Relaxed structures: P31c Si3N4(10-10) on P21/c Ba3P14(010)

3 cells of Si3N4(10-10) on 2 of Ba3P14(010), with [1-213] along [101]; the film is strained by +4.5% and −4.2% in the plane and +0.2% along its normal. The learned potential PET-MAD placed the film on the substrate, for up to three pairs of terminations. DFT then relaxed up to 6 Å on each side of the interface, with the rest of the substrate held and the rest of the film rigid, and the same atoms of each slab alone.

The strained slab of P31c Si3N4(10-10) alone (144 N and 108 Si atoms), relaxed in r2SCAN+rVV10:
252
Lattice="-0.0787 9.9853 0 -13.0729 0 0 0 0 33.6" pbc="T T F"
N -6.307 0.144 6.512
N -10.692 3.475 6.511
N -2.002 6.802 6.512
N -5.353 2.824 6.826
N -9.736 6.153 6.826
N -1.048 9.48 6.826
N -0.409 2.45 7.134
N -4.793 5.778 7.134
N -9.177 9.107 7.134
Si -5.358 1.272 7.278
Si -9.742 4.601 7.279
Si -1.052 7.928 7.279
Si -11.961 3.097 7.426
Si -3.272 6.426 7.427
Si -7.656 9.754 7.426
Si -0.391 0.697 7.79
Si -4.775 4.026 7.791
Si -9.159 7.354 7.791
Si -1.643 2.982 8.421
Si -6.027 6.31 8.421
Si -10.411 9.639 8.421
N -3.356 3.237 8.661
N -7.74 6.565 8.661
N -12.124 9.893 8.66
N -4.635 0.7 8.781
N -9.019 4.028 8.781
N -0.33 7.356 8.781
N -1.423 1.366 9.009
N -5.807 4.694 9.009
N -10.191 8.023 9.01
N -11.573 3.04 9.094
N -2.885 6.368 9.094
N -7.268 9.696 9.094
N -9.564 1.018 9.277
N -0.875 4.346 9.276
N -5.26 7.675 9.277
Si -9.94 2.729 9.562
Si -1.251 6.058 9.561
Si -5.635 9.386 9.561
Si -3.945 1.971 9.822
Si -8.33 5.299 9.822
Si -12.713 8.628 9.822
Si -8.339 0.233 10.247
Si -12.723 3.561 10.247
Si -4.034 6.89 10.247
Si -1.29 1.007 10.641
Si -5.675 4.336 10.641
Si -10.058 7.665 10.641
N -5.254 2.658 10.802
N -9.638 5.987 10.802
N -0.949 9.315 10.802
N -2.898 1.417 11.131
N -7.282 4.746 11.131
N -11.666 8.074 11.131
N -0.184 2.24 11.22
N -4.568 5.569 11.22
N -8.951 8.897 11.22
N -7.784 1.439 11.336
N -9.911 3.188 11.253
N -12.168 4.768 11.336
N -1.222 6.517 11.253
N -3.479 8.096 11.336
N -5.606 9.845 11.253
Si -6.119 1.449 11.714
Si -10.503 4.777 11.715
Si -1.814 8.105 11.714
Si -8.949 2.249 12.326
Si -0.26 5.578 12.326
Si -4.644 8.906 12.326
Si -2.998 1.479 12.861
Si -0.308 2.615 12.882
Si -7.382 4.807 12.861
Si -4.692 5.944 12.882
Si -11.766 8.136 12.861
Si -9.076 9.272 12.882
N -9.724 0.882 13.112
N -1.035 4.211 13.112
N -5.419 7.539 13.112
N -3.861 0.069 13.438
N -1.376 1.335 13.417
N -6.051 1.741 13.436
N -8.245 3.398 13.438
N -5.76 4.663 13.417
N -10.435 5.069 13.436
N -12.629 6.726 13.438
N -10.144 7.992 13.417
N -1.746 8.398 13.436
N -3.569 2.996 13.455
N -7.953 6.325 13.455
N -12.337 9.653 13.455
N -11.909 2.548 13.773
N -3.22 5.877 13.773
N -7.604 9.205 13.773
Si -11.196 0.948 14.002
Si -5.189 3.147 14.019
Si -2.507 4.277 14.002
Si -9.573 6.476 14.019
Si -6.89 7.605 14.002
Si -0.884 9.804 14.019
Si -6.792 0.608 14.55
Si -11.176 3.936 14.55
Si -2.487 7.264 14.55
Si -8.389 3.144 15.149
Si -12.773 6.472 15.149
Si -4.084 9.8 15.149
N -7.797 1.553 15.582
N -10.036 3.135 15.568
N -12.181 4.881 15.582
N -1.347 6.464 15.568
N -3.492 8.21 15.582
N -5.731 9.792 15.568
N -11.032 0.58 15.682
N -5.05 3.11 15.745
N -2.343 3.908 15.682
N -9.434 6.438 15.745
N -6.727 7.237 15.682
N -0.745 9.767 15.745
N -3.142 1.016 16.074
N -7.526 4.344 16.074
N -11.909 7.673 16.074
Si -3.458 2.726 16.325
Si -7.841 6.055 16.325
Si -12.225 9.383 16.325
Si -10.562 1.921 16.684
Si -1.873 5.249 16.684
Si -6.257 8.578 16.684
Si -1.836 0.25 16.92
Si -6.22 3.579 16.92
Si -10.604 6.907 16.92
Si -7.802 1.065 17.27
Si -12.186 4.394 17.27
Si -3.497 7.722 17.27
N -11.871 2.684 17.529
N -3.182 6.013 17.529
N -7.566 9.341 17.529
N -9.392 1.447 17.857
N -6.687 2.239 17.927
N -0.702 4.775 17.857
N -11.071 5.567 17.927
N -5.086 8.104 17.857
N -2.382 8.896 17.927
N -1.303 1.467 18.029
N -3.444 3.216 18.011
N -5.687 4.796 18.029
N -7.828 6.544 18.011
N -10.071 8.124 18.029
N -12.212 9.873 18.011
Si -12.73 1.476 18.448
Si -4.041 4.805 18.448
Si -8.425 8.133 18.448
Si -2.447 2.263 19.046
Si -6.831 5.591 19.046
Si -11.215 8.92 19.046
Si -9.535 1.479 19.583
Si -6.845 2.615 19.604
Si -0.846 4.807 19.583
Si -11.228 5.944 19.604
Si -5.23 8.136 19.583
Si -2.539 9.272 19.604
N -3.188 0.882 19.835
N -7.572 4.211 19.835
N -11.955 7.539 19.835
N -7.912 1.335 20.14
N -12.296 4.663 20.14
N -3.607 7.992 20.14
N -10.398 0.069 20.16
N -12.588 1.741 20.158
N -10.106 2.996 20.177
N -1.709 3.398 20.16
N -3.899 5.069 20.158
N -1.417 6.325 20.177
N -6.092 6.726 20.16
N -8.282 8.398 20.158
N -5.801 9.653 20.177
N -5.373 2.548 20.495
N -9.757 5.877 20.495
N -1.068 9.205 20.495
Si -4.659 0.948 20.725
Si -11.725 3.147 20.741
Si -9.043 4.277 20.725
Si -3.036 6.476 20.741
Si -0.354 7.605 20.725
Si -7.42 9.804 20.741
Si -0.256 0.608 21.273
Si -4.64 3.936 21.273
Si -9.024 7.264 21.273
Si -1.8 3.132 21.881
Si -6.184 6.461 21.881
Si -10.568 9.789 21.881
N -1.215 1.54 22.343
N -3.463 3.13 22.262
N -5.599 4.869 22.343
N -7.847 6.458 22.262
N -9.983 8.197 22.343
N -12.231 9.787 22.262
N -4.533 0.574 22.384
N -8.916 3.902 22.384
N -0.227 7.231 22.384
N -11.635 3.092 22.469
N -2.946 6.42 22.469
N -7.329 9.749 22.469
N -9.611 1.003 22.791
N -0.922 4.331 22.791
N -5.306 7.66 22.791
Si -10.032 2.677 22.965
Si -1.343 6.005 22.965
Si -5.726 9.334 22.965
Si -4.013 1.917 23.345
Si -8.397 5.246 23.345
Si -12.781 8.574 23.345
Si -8.306 0.318 23.775
Si -12.69 3.646 23.775
Si -4.001 6.975 23.775
Si -1.236 1.073 24.034
Si -5.62 4.401 24.034
Si -10.004 7.73 24.034
N -5.247 2.687 24.306
N -9.631 6.016 24.306
N -0.942 9.344 24.306
N -2.867 1.395 24.498
N -7.251 4.724 24.498
N -11.635 8.052 24.498
N -10.16 3.038 24.594
N -1.471 6.367 24.594
N -5.855 9.695 24.594
N -0.304 2.37 24.807
N -4.688 5.699 24.807
N -9.072 9.027 24.807
N -7.719 1.585 24.93
N -12.103 4.914 24.93
N -3.414 8.242 24.93
Si -6.007 1.327 25.169
Si -10.391 4.655 25.169
Si -1.702 7.984 25.169
Si -9.132 2.368 25.813
Si -0.443 5.697 25.813
Si -4.827 9.025 25.813
Si -3.247 1.437 26.17
Si -7.631 4.765 26.17
Si -12.015 8.093 26.17
Si -1.018 2.934 26.324
Si -5.402 6.263 26.324
Si -9.786 9.591 26.324
N -4.772 0.801 26.471
N -9.156 4.13 26.471
N -0.467 7.458 26.471
N -9.715 1.163 26.767
N -1.026 4.492 26.767
N -5.41 7.82 26.767
N -1.975 1.804 27.087
N -6.359 5.132 27.087
N -10.743 8.46 27.087
